Relaxed structures: ZrSe2 on Mo0.5W0.5S2

In the stack, the two sheets are strained by up to about 3% to share a cell.

The stack (Mo14S56Se38W14Zr19), relaxed in r2SCAN+rVV10:
141
Lattice="16.6742 0 0 -8.3366 14.4409 0 0 0 23.6653" pbc="T T F"
S 3.574 0.691 6.994
S 11.91 0.686 6.993
S 0.595 1.722 6.993
S 8.932 1.716 6.991
S 5.953 2.748 6.991
S 14.292 2.753 6.995
S 2.977 3.78 6.994
S 11.316 3.784 6.993
S 0 4.812 6.992
S 8.337 4.816 6.991
S -2.978 5.843 6.993
S 5.36 5.847 6.994
S 2.385 6.878 6.993
S 10.719 6.875 6.993
S -0.594 7.91 6.991
S 7.742 7.907 6.993
S -3.574 8.94 6.994
S 4.763 8.937 6.993
S 1.786 9.97 6.991
S 10.125 9.973 6.995
S -1.192 11 6.992
S 7.147 11.003 6.993
S -4.168 12.032 6.992
S 4.169 12.036 6.994
S -7.146 13.064 6.99
S 1.192 13.069 6.995
S -1.784 14.099 6.995
S 6.55 14.094 6.991
W 8.339 0.006 8.561
W 5.361 1.035 8.561
Mo 13.695 1.026 8.56
W 2.383 2.069 8.561
Mo 10.719 2.059 8.559
W -0.595 3.101 8.561
Mo 7.74 3.089 8.556
Mo 4.762 4.12 8.561
W 13.104 4.132 8.561
Mo 1.786 5.153 8.561
W 10.125 5.164 8.558
Mo -1.192 6.183 8.559
W 7.147 6.195 8.559
W 4.172 7.226 8.561
Mo 12.504 7.214 8.562
Mo 9.526 8.248 8.562
W 1.194 8.258 8.556
W -1.785 9.288 8.557
Mo 6.549 9.278 8.561
W -4.761 10.32 8.562
Mo 3.571 10.31 8.561
Mo 0.593 11.343 8.559
W 8.937 11.352 8.558
Mo -2.384 12.373 8.561
W 5.957 12.381 8.559
Mo -5.36 13.405 8.559
W 2.98 13.415 8.563
Mo 8.335 14.436 8.556
S 3.571 0.691 10.128
S 11.911 0.686 10.133
S 0.592 1.72 10.124
S 8.936 1.72 10.123
S 5.958 2.746 10.126
S 14.292 2.75 10.129
S 2.977 3.78 10.134
S 11.314 3.788 10.124
S 0.002 4.813 10.13
S 8.335 4.814 10.115
S -2.977 5.843 10.131
S 5.36 5.843 10.128
S 2.384 6.882 10.125
S 10.716 6.876 10.131
S -0.593 7.909 10.116
S 7.74 7.906 10.13
S -3.571 8.938 10.128
S 4.763 8.938 10.132
S 1.782 9.971 10.122
S 10.126 9.975 10.13
S -1.193 10.997 10.125
S 7.152 11.004 10.124
S -4.169 12.033 10.131
S 4.169 12.034 10.13
S -7.147 13.067 10.118
S 1.191 13.068 10.131
S -1.784 14.099 10.13
S 6.552 14.091 10.122
Se 14.79 0.427 13.547
Se 8.205 1.181 13.545
Se 1.631 1.944 13.543
Se 11.72 2.701 13.543
Se 5.134 3.466 13.543
Se -1.446 4.224 13.54
Se 2.064 5.741 13.542
Se 12.158 6.504 13.541
Se 5.576 7.266 13.541
Se 9.086 8.783 13.54
Se 2.508 9.542 13.546
Se -4.079 10.305 13.54
Se 6.011 11.064 13.543
Se -0.564 11.827 13.544
Se -7.149 12.58 13.55
Se 2.944 13.345 13.539
Se -3.638 14.103 13.541
Se 8.65 4.985 13.551
Se -1.01 8.025 13.551
Zr 0.31 0.17 15.096
Zr 10.402 0.93 15.097
Zr 3.821 1.691 15.099
Zr 13.913 2.45 15.099
Zr 7.33 3.21 15.098
Zr 0.749 3.97 15.098
Zr 10.841 4.73 15.099
Zr 4.259 5.49 15.098
Zr -2.323 6.249 15.098
Zr 7.769 7.011 15.098
Zr 1.187 7.771 15.097
Zr 11.279 8.53 15.098
Zr 4.698 9.291 15.1
Zr -1.885 10.05 15.098
Zr 8.209 10.81 15.099
Zr 1.626 11.571 15.097
Zr -4.955 12.331 15.099
Zr 5.137 13.09 15.098
Zr -1.445 13.85 15.099
Se 12.596 0.676 16.654
Se 6.015 1.437 16.655
Se -0.567 2.197 16.654
Se 9.525 2.956 16.654
Se 2.943 3.717 16.655
Se 13.036 4.477 16.655
Se 6.453 5.237 16.654
Se -0.128 5.996 16.654
Se 9.964 6.758 16.654
Se 3.381 7.517 16.654
Se -3.201 8.278 16.654
Se 6.893 9.037 16.655
Se 0.31 9.798 16.654
Se 10.403 10.557 16.655
Se 3.821 11.318 16.655
Se -2.762 12.077 16.654
Se 7.331 12.838 16.653
Se 0.75 13.597 16.654
Se -5.832 14.358 16.654
